Relaxed point defects in SiSe2 (P42/nmc)

Each is one defect in a periodic cell, named by the atoms that it adds and removes. Nearby atoms may have rearranged, and its site needn't be the most stable one. Unless it was free, the lattice is the bulk crystal's, which may come from another functional.

One Se vacancy (Se31Si16, charge -2), loosely relaxed in r2SCAN+rVV10:
47
Lattice="7.1276 7.1276 0 -7.1276 7.1276 0 0 0 11.5642" pbc="T T T"
Si -0.014 10.896 -0.001
Si -0.037 2.664 0.322
Si 0.006 7.176 0.294
Se 0.006 12.866 1.233
Se -3.603 5.166 1.414
Se 3.618 5.18 1.43
Se -3.814 8.708 1.417
Se 3.815 8.714 1.41
Se -0.005 9.206 1.516
Se 0.013 5.644 1.795
Se -1.759 3.622 4.285
Se 1.781 3.6 4.27
Se -5.341 7.182 4.333
Se 1.776 7.24 4.286
Se 5.356 7.214 4.341
Se -1.758 7.253 4.284
Se -1.764 10.797 4.327
Se 1.798 10.77 4.34
Si -1.765 5.438 5.706
Si 1.773 5.424 5.693
Si -1.791 1.875 5.791
Si 1.79 1.857 5.774
Si -5.331 5.411 5.8
Si 5.34 5.432 5.791
Si -1.788 9 5.782
Si 1.794 8.979 5.799
Se 0.004 1.868 7.234
Se -3.509 5.432 7.214
Se 0.01 5.413 7.173
Se 3.514 5.427 7.195
Se -3.569 9.01 7.243
Se -0.007 8.975 7.249
Se 3.567 9.002 7.266
Se -0.002 12.54 7.254
Se 5.209 6.94 9.853
Se -5.196 6.956 9.857
Se -1.813 10.568 10.13
Se 1.786 10.58 10.125
Se -1.656 3.391 10.21
Se 1.63 3.414 10.249
Se -1.695 7.048 10.248
Se 1.708 7.063 10.238
Si -0.001 0.294 11.151
Si -3.599 6.946 11.492
Si 3.603 6.947 11.49
Si -3.655 10.533 11.543
Si 3.635 10.524 11.52

One Se vacancy (Se31Si16, charge -1, atomic moments summing to 0.6 μB), loosely relaxed in r2SCAN+rVV10:
47
Lattice="7.1276 7.1276 0 -7.1276 7.1276 0 0 0 11.5642" pbc="T T T"
Si -0.009 10.828 0.061
Si -0.005 3.103 0.175
Si 0.003 7.112 0.161
Se -3.592 5.256 1.436
Se 3.592 5.267 1.44
Se -3.823 8.811 1.441
Se 3.826 8.812 1.428
Se -0.002 12.769 1.36
Se -0.004 5.356 1.547
Se 0.007 9.048 1.536
Se -1.769 3.583 4.312
Se 1.781 3.575 4.299
Se -5.348 7.155 4.323
Se -1.773 7.171 4.284
Se 1.788 7.167 4.286
Se 5.355 7.171 4.331
Se -1.77 10.741 4.299
Se 1.794 10.726 4.305
Si -1.766 5.387 5.741
Si 1.782 5.382 5.735
Si -1.788 8.948 5.749
Si -1.799 1.821 5.792
Si 1.78 1.813 5.779
Si -5.336 5.369 5.774
Si 5.351 5.379 5.771
Si 1.774 8.939 5.759
Se -0.007 1.818 7.239
Se -3.535 5.377 7.214
Se 0.011 5.383 7.206
Se 3.552 5.376 7.209
Se -3.558 8.946 7.224
Se -0.013 8.936 7.217
Se 3.533 8.943 7.239
Se 0.006 12.492 7.234
Se -5.286 7.043 9.967
Se 5.298 7.037 9.958
Se -1.706 3.518 10.145
Se 1.714 3.514 10.158
Se -1.751 7.11 10.203
Se 1.755 7.113 10.192
Se -1.788 10.628 10.154
Se 1.778 10.632 10.16
Si 0.003 0.329 11.383
Si -3.619 7.036 11.527
Si 3.621 7.036 11.515
Si 3.624 10.613 11.542
Si -3.622 10.615 11.557

One Si vacancy (Se32Si15, charge -4), loosely relaxed in r2SCAN+rVV10:
47
Lattice="7.1276 7.1276 0 -7.1276 7.1276 0 0 0 11.5642" pbc="T T T"
Si -3.541 3.563 0.002
Si -3.54 10.689 0.001
Si 0.02 3.481 0.239
Si 0.021 10.772 0.239
Se -3.556 5.393 1.37
Se 3.577 5.4 1.355
Se -3.556 8.858 1.369
Se 3.578 8.85 1.356
Se -0.001 5.433 1.456
Se 0 8.821 1.457
Se 0.002 1.924 1.712
Se 0.001 12.33 1.711
Se -1.739 3.577 4.297
Se 1.798 3.567 4.305
Se -5.344 7.127 4.317
Se 1.782 7.127 4.328
Se 5.359 7.127 4.289
Se -1.739 10.677 4.297
Se 1.798 10.688 4.305
Se -1.788 7.127 4.355
Si -1.787 1.787 5.751
Si 1.783 1.788 5.775
Si -1.806 5.329 5.799
Si 1.793 5.333 5.781
Si 5.341 5.34 5.751
Si -1.806 8.926 5.799
Si 1.793 8.922 5.781
Si 1.783 12.467 5.775
Se -0.014 1.771 7.223
Se 0 5.343 7.245
Se 3.572 5.353 7.241
Se 0 8.912 7.245
Se 3.572 8.901 7.241
Se -0.014 12.484 7.223
Se -3.588 5.352 7.267
Se -3.588 8.903 7.267
Se 5.229 7.125 9.888
Se -5.36 7.126 9.975
Se -1.791 7.126 10.064
Se 1.698 7.126 10.051
Se -1.688 3.545 10.208
Se 1.753 3.564 10.206
Se -1.687 10.706 10.208
Se 1.754 10.688 10.205
Si 3.638 7.126 11.325
Si -3.718 7.125 11.352
Si -0.035 7.127 11.514

One Si vacancy (Se32Si15, charge -3, atomic moments summing to 0.7 μB), relaxed in r2SCAN+rVV10:
47
Lattice="7.1276 7.1276 0 -7.1276 7.1276 0 0 0 11.5642" pbc="T T T"
Si -3.555 3.565 0.008
Si -3.555 10.688 0.008
Si -0.002 3.461 0.224
Si -0.002 10.792 0.223
Se -3.542 5.37 1.411
Se 0.003 5.422 1.421
Se 3.549 5.386 1.376
Se 0.003 8.831 1.421
Se -3.542 8.882 1.411
Se 3.549 8.866 1.376
Se -0.01 1.912 1.691
Se -0.01 12.342 1.691
Se -1.742 3.586 4.296
Se 1.796 3.578 4.3
Se -5.342 7.127 4.291
Se -1.781 7.127 4.343
Se 1.784 7.127 4.325
Se 5.361 7.127 4.274
Se -1.742 10.668 4.296
Se 1.796 10.677 4.301
Si -1.783 1.785 5.735
Si -1.783 12.469 5.735
Si 1.785 1.785 5.751
Si -1.798 5.337 5.793
Si 1.79 5.337 5.78
Si -1.798 8.918 5.793
Si 1.789 8.917 5.78
Si 1.785 12.469 5.751
Se -0.006 1.77 7.204
Se 0 5.339 7.248
Se 3.579 5.346 7.225
Se -3.59 5.35 7.246
Se -3.59 8.904 7.245
Se 0 8.915 7.248
Se 3.579 8.908 7.225
Se -0.006 12.484 7.204
Se 1.752 7.126 10.049
Se 5.319 7.126 10.004
Se -5.395 7.126 10.116
Se -1.807 7.126 10.067
Se -1.726 3.529 10.177
Se 1.744 3.501 10.176
Se -1.726 10.724 10.177
Se 1.744 10.751 10.176
Si -3.676 7.126 11.445
Si 3.656 7.126 11.384
Si -0.019 7.126 11.495

One interstitial Se atom (Se33Si16, charge -2), relaxed in r2SCAN+rVV10:
49
Lattice="7.1276 7.1276 0 -7.1276 7.1276 0 0 0 11.5642" pbc="T T T"
Si -0.066 3.593 0.234
Si -3.467 10.642 0.21
Se -5.491 8.015 1.032
Se 0.009 12.222 1.229
Se -3.566 5.088 1.295
Se 0.135 8.821 1.312
Se 3.541 8.765 1.301
Se 3.599 5.424 1.447
Se -0.016 5.503 1.459
Se -3.085 9.17 1.81
Se -0.446 2.248 1.933
Se 1.758 3.706 4.316
Se -1.804 3.765 4.34
Se -5.328 7.2 4.328
Se -1.763 7.276 4.328
Se 5.356 7.289 4.318
Se 1.758 10.8 4.347
Se -1.808 10.874 4.303
Se 1.793 7.243 4.35
Si 1.766 1.9 5.737
Si -1.812 9.078 5.745
Si -1.787 1.951 5.755
Si -5.335 5.459 5.823
Si -1.765 5.509 5.813
Si 1.789 5.457 5.814
Si 5.357 5.5 5.787
Si 1.763 9.027 5.796
Se -0.006 1.925 7.211
Se -3.594 9.045 7.206
Se 3.564 9.032 7.229
Se -0.048 9.052 7.226
Se -3.534 5.463 7.254
Se 0.008 5.493 7.281
Se 3.575 5.473 7.259
Se -0.009 12.615 7.262
Se -5.312 6.629 9.611
Se 1.817 10.408 9.948
Se 1.771 6.916 9.973
Se 5.376 7.065 9.997
Se -1.656 3.499 10.097
Se -1.849 7.082 10.069
Se -1.867 10.607 10.065
Se 1.795 3.376 10.386
Si 0.204 13.913 11.25
Si -3.789 6.887 11.399
Si 3.57 7.03 11.43
Si -0.015 7.088 11.443
Si 0.003 10.501 11.38
Si 3.596 10.512 11.414

One interstitial Se atom (Se33Si16, charge -1, atomic moments summing to 0.7 μB), relaxed in r2SCAN+rVV10:
49
Lattice="7.1276 7.1276 0 -7.1276 7.1276 0 0 0 11.5642" pbc="T T T"
Si -0.171 3.594 0.104
Si 3.601 3.606 0.166
Se -5.524 8.051 1.148
Se -3.562 5.203 1.311
Se 0.109 8.817 1.327
Se 3.433 8.917 1.301
Se -0.002 12.239 1.267
Se -0.028 5.431 1.439
Se 3.592 5.499 1.457
Se -0.712 2.082 1.673
Se -3.035 9.236 1.737
Se 1.809 3.609 4.311
Se -1.761 7.242 4.33
Se 1.806 7.183 4.328
Se 5.38 7.256 4.341
Se -1.749 10.843 4.326
Se -1.746 3.715 4.357
Se -5.315 7.136 4.368
Se 1.809 10.746 4.356
Si 1.792 1.833 5.777
Si -1.761 1.909 5.786
Si -5.303 5.392 5.845
Si 1.821 5.393 5.776
Si -1.737 5.471 5.809
Si 5.39 5.464 5.806
Si -1.789 9.037 5.761
Si 1.786 8.964 5.792
Se 0.016 1.877 7.245
Se 3.586 5.418 7.244
Se -3.562 8.993 7.234
Se -0.021 8.988 7.228
Se 3.573 8.972 7.239
Se -3.494 5.407 7.265
Se 0.054 5.439 7.254
Se 0.02 12.558 7.282
Se -5.243 6.717 9.693
Se 1.71 10.472 9.928
Se -1.796 3.601 10.006
Se 1.828 6.955 9.983
Se -1.806 7.154 10.088
Se 5.44 7.157 10.056
Se -1.921 10.686 10.053
Se 1.729 3.368 10.336
Si 0.246 13.95 11.31
Si 0.025 7.064 11.447
Si 3.602 7.109 11.446
Si -0.066 10.54 11.388
Si 3.498 10.669 11.37
Si -3.737 7.045 11.462

One interstitial Si atom (Se32Si17, charge +4), loosely relaxed in r2SCAN+rVV10:
49
Lattice="7.1276 7.1276 0 -7.1276 7.1276 0 0 0 11.5642" pbc="T T T"
Si 1.768 1.783 0.021
Si -0.262 3.829 0.03
Si 3.819 3.827 0.007
Si -3.305 6.872 0.007
Si 6.868 6.87 0.032
Si 3.524 7.166 0.009
Si 3.521 10.66 0.008
Se -0.062 1.783 1.406
Se -3.516 8.911 1.387
Se -3.583 5.264 1.54
Se 3.546 5.435 1.541
Se -0.043 5.451 1.547
Se -0.06 8.913 1.472
Se 3.589 8.913 1.483
Se -0.042 12.373 1.548
Se -1.775 3.558 4.326
Se 1.787 3.553 4.296
Se -5.338 7.135 4.299
Se -1.777 7.134 4.322
Se 1.79 7.13 4.306
Se 5.356 7.138 4.325
Se -1.778 10.688 4.321
Se 1.789 10.688 4.309
Si -5.333 5.349 5.746
Si 1.794 5.341 5.743
Si -1.769 1.783 5.785
Si -1.768 5.346 5.766
Si -5.336 8.909 5.758
Si -1.771 8.911 5.779
Si 1.797 8.908 5.765
Si -1.769 12.476 5.764
Se 0.023 1.783 7.24
Se -3.561 5.349 7.221
Se 0.02 5.344 7.22
Se 3.566 5.343 7.218
Se -3.566 8.91 7.234
Se 0.012 8.911 7.236
Se 3.57 8.909 7.239
Se 0.018 12.479 7.22
Se -1.858 3.579 10.042
Se -1.701 7.125 10.021
Se 5.274 7.126 10.043
Se -1.706 10.707 10.021
Se 1.785 7.074 10.082
Se 1.781 10.748 10.082
Se 1.778 3.617 10.204
Se -5.348 7.079 10.203
Si 0.034 7.167 11.563
Si 0.031 10.659 11.563

One interstitial Si atom (Se32Si17, charge +2), relaxed in r2SCAN+rVV10:
49
Lattice="7.1276 7.1276 0 -7.1276 7.1276 0 0 0 11.5642" pbc="T T T"
Se -0.145 1.805 1.434
Se -0.03 8.876 1.45
Se -0.142 12.441 1.434
Se -3.507 5.339 1.451
Se -0.03 5.374 1.452
Se 3.519 5.365 1.453
Se -3.505 8.909 1.453
Se 3.519 8.887 1.451
Si -5.42 7.143 2.082
Se -1.797 3.569 4.314
Se 1.759 3.577 4.314
Se -1.663 7.123 4.341
Se 1.87 7.128 4.289
Se 5.472 7.123 4.303
Se -1.796 10.677 4.314
Se 1.76 10.679 4.312
Se -5.083 7.131 4.498
Si -1.768 1.784 5.757
Si -1.744 5.335 5.787
Si 1.804 5.376 5.767
Si -1.744 8.911 5.788
Si 1.804 8.88 5.766
Si -1.769 12.463 5.756
Si 1.791 1.923 5.871
Si 1.791 12.333 5.868
Se 0.033 5.339 7.239
Se 3.584 5.352 7.216
Se 0.034 8.912 7.239
Se 3.584 8.901 7.214
Se -0.006 1.773 7.254
Se -3.535 5.331 7.265
Se -3.534 8.921 7.267
Se -0.006 12.477 7.252
Se -1.739 7.124 10.043
Se 1.724 3.539 10.095
Se -1.845 3.575 10.084
Se -5.344 7.13 10.138
Se 1.783 7.124 10.057
Se 5.305 7.124 10.053
Se -1.848 10.672 10.085
Se 1.725 10.709 10.092
Si -0.06 3.646 11.53
Si 3.502 3.627 11.536
Si -3.482 7.121 11.494
Si 0.026 7.125 11.531
Si 3.524 7.126 11.535
Si 7.043 7.121 11.506
Si -0.06 10.607 11.529
Si 3.502 10.626 11.535

One interstitial Si atom (Se32Si17, charge +3, atomic moments summing to 0.5 μB), loosely relaxed in r2SCAN+rVV10:
49
Lattice="7.1276 7.1276 0 -7.1276 7.1276 0 0 0 11.5642" pbc="T T T"
Si 3.532 7.176 0.001
Si 3.53 10.65 0
Si -0.25 3.888 0.077
Si -0.248 13.937 0.078
Se -0.102 1.784 1.345
Se -3.55 8.913 1.342
Se -3.572 5.261 1.527
Se 3.556 5.437 1.528
Se -0.036 5.538 1.548
Se -0.068 8.912 1.455
Se 3.548 8.913 1.486
Se -0.036 12.286 1.549
Se -1.773 3.559 4.329
Se 1.79 3.561 4.306
Se -5.338 7.131 4.306
Se -1.77 7.137 4.33
Se 1.795 7.137 4.316
Se 5.355 7.136 4.328
Se -1.77 10.686 4.33
Se 1.795 10.683 4.317
Si -1.772 1.783 5.792
Si -5.331 5.344 5.76
Si -1.769 5.346 5.776
Si 1.797 5.348 5.759
Si -5.337 8.91 5.765
Si -1.768 8.911 5.793
Si 1.799 8.91 5.785
Si -1.769 12.476 5.776
Se 0.021 1.783 7.234
Se -3.559 5.345 7.224
Se 0.019 5.344 7.222
Se 3.569 5.349 7.223
Se -3.568 8.911 7.23
Se 0.012 8.911 7.246
Se 3.576 8.91 7.247
Se 0.019 12.477 7.222
Se -1.706 7.123 10.006
Se -1.708 10.702 10.006
Se -1.833 3.606 10.06
Se 1.797 7.102 10.065
Se 5.296 7.091 10.061
Se 1.796 10.723 10.065
Se 1.773 3.666 10.219
Se -5.354 7.032 10.218
Si 1.719 1.785 11.549
Si 0.037 7.194 11.54
Si 0.036 10.63 11.54
Si 3.815 3.834 11.555
Si -3.312 6.865 11.554

One interstitial Si atom (Se32Si17, charge +1, atomic moments summing to 0.5 μB), loosely relaxed in r2SCAN+rVV10:
49
Lattice="7.1276 7.1276 0 -7.1276 7.1276 0 0 0 11.5642" pbc="T T T"
Si -0.13 7.124 0.002
Si -3.81 7.121 0.164
Se -0.109 12.519 1.35
Se -0.112 1.733 1.356
Se 3.565 5.404 1.399
Se 3.565 8.847 1.399
Se -3.475 5.176 1.502
Se 0.018 5.342 1.458
Se 0.017 8.903 1.461
Se -3.473 9.071 1.502
Si -5.481 7.132 1.934
Se -1.764 3.56 4.333
Se 1.796 3.562 4.349
Se -1.72 7.126 4.344
Se 1.838 7.127 4.306
Se 5.432 7.128 4.333
Se -1.764 10.693 4.335
Se 1.796 10.692 4.35
Se -5.203 7.128 4.499
Si -1.757 1.784 5.787
Si -1.748 5.337 5.795
Si 1.802 5.367 5.778
Si -1.747 8.915 5.795
Si 1.804 8.887 5.778
Si -1.759 12.471 5.787
Si 1.819 1.882 5.897
Si 1.82 12.373 5.897
Se 0.029 5.351 7.245
Se 3.577 5.353 7.231
Se 0.03 8.902 7.244
Se 3.579 8.901 7.232
Se 0.001 1.784 7.281
Se -3.503 5.33 7.302
Se -3.503 8.924 7.301
Se 0 12.47 7.279
Se 5.135 7.124 9.936
Se -1.699 3.568 10.047
Se -5.449 7.124 10.025
Se -1.699 10.68 10.05
Se 1.881 3.556 10.08
Se 1.602 7.124 10.06
Se 1.88 10.692 10.081
Se -1.998 7.124 10.234
Si 6.926 7.127 11.321
Si -3.478 3.489 11.536
Si 0.071 3.647 11.489
Si 3.411 7.125 11.48
Si 0.071 10.599 11.492
Si -3.479 10.76 11.537

Si in place of one Se atom (Se31Si17, charge -2), loosely relaxed in r2SCAN+rVV10:
48
Lattice="7.1276 7.1276 0 -7.1276 7.1276 0 0 0 11.5642" pbc="T T T"
Si -0.018 0.154 0.261
Si -0.022 3.411 0.262
Se -3.581 5.336 1.433
Se 3.543 5.363 1.426
Se -3.473 8.911 1.432
Se 0.02 8.918 1.399
Se 3.53 8.916 1.396
Se -0.019 5.427 1.461
Se -0.018 12.399 1.471
Si 0.049 1.782 1.881
Se -1.733 3.573 4.195
Se 5.397 7.13 4.202
Se 1.79 3.596 4.264
Se -5.338 7.101 4.264
Se -1.775 7.147 4.333
Se 1.796 7.133 4.337
Se -1.774 10.675 4.334
Se 1.796 10.693 4.334
Si -1.752 1.79 5.618
Si 1.782 1.784 5.68
Si -1.819 5.33 5.758
Si 1.77 5.338 5.793
Si -5.358 5.359 5.793
Si 5.31 5.366 5.756
Si -1.788 8.911 5.774
Si 1.796 8.915 5.771
Se -0.004 1.785 7.129
Se -0.03 5.345 7.233
Se -3.601 8.912 7.194
Se 0.007 8.914 7.232
Se 3.634 8.914 7.155
Se -0.031 12.482 7.232
Se 3.538 5.326 7.26
Se -3.59 5.373 7.262
Se -1.786 7.129 10.09
Se 1.779 7.119 10.067
Se -1.786 10.698 10.09
Se 1.779 10.707 10.062
Se -1.733 3.574 10.158
Se 1.735 3.571 10.195
Se -5.391 7.132 10.189
Se 5.397 7.126 10.158
Si -3.553 3.57 11.507
Si 3.551 3.564 11.547
Si -3.579 7.131 11.547
Si 0.003 7.123 11.542
Si 3.578 7.134 11.508
Si 0.005 10.713 11.541

Si in place of one Se atom (Se31Si17, charge -1, atomic moments summing to 0.4 μB), relaxed in r2SCAN+rVV10:
48
Lattice="7.1276 7.1276 0 -7.1276 7.1276 0 0 0 11.5642" pbc="T T T"
Si -0.001 7.13 0.013
Si 0 10.692 0.014
Si -0.013 0.103 0.111
Si -0.013 3.474 0.11
Se -3.583 5.343 1.434
Se -0.011 5.388 1.448
Se 3.546 5.356 1.434
Se -3.639 8.913 1.44
Se 3.651 8.913 1.401
Se -0.011 12.439 1.441
Se 0.029 8.911 1.457
Si -0.101 1.789 1.7
Se -1.743 3.582 4.285
Se 1.796 3.576 4.3
Se -5.331 7.124 4.3
Se -1.766 7.131 4.33
Se 1.801 7.124 4.322
Se 5.385 7.117 4.285
Se -1.766 10.695 4.331
Se 1.802 10.702 4.323
Si -1.758 1.786 5.726
Si 1.787 1.786 5.753
Si -1.797 5.341 5.777
Si 1.777 5.339 5.777
Si -5.351 5.36 5.777
Si 5.33 5.358 5.777
Si -1.779 8.912 5.777
Si 1.798 8.913 5.766
Se 0.005 1.786 7.211
Se 3.547 5.342 7.245
Se -3.581 5.357 7.245
Se -0.012 5.352 7.235
Se -3.566 8.914 7.227
Se 0.014 8.914 7.226
Se 3.594 8.913 7.204
Se -0.012 12.475 7.235
Se -1.76 3.598 10.089
Se 1.766 3.587 10.116
Se -5.361 7.111 10.118
Se -1.78 7.149 10.114
Se 1.775 7.144 10.102
Se 5.367 7.101 10.09
Se -1.78 10.679 10.116
Se 1.775 10.683 10.104
Si -3.537 3.584 11.511
Si 3.537 3.57 11.542
Si -3.589 7.128 11.542
Si 3.589 7.116 11.512
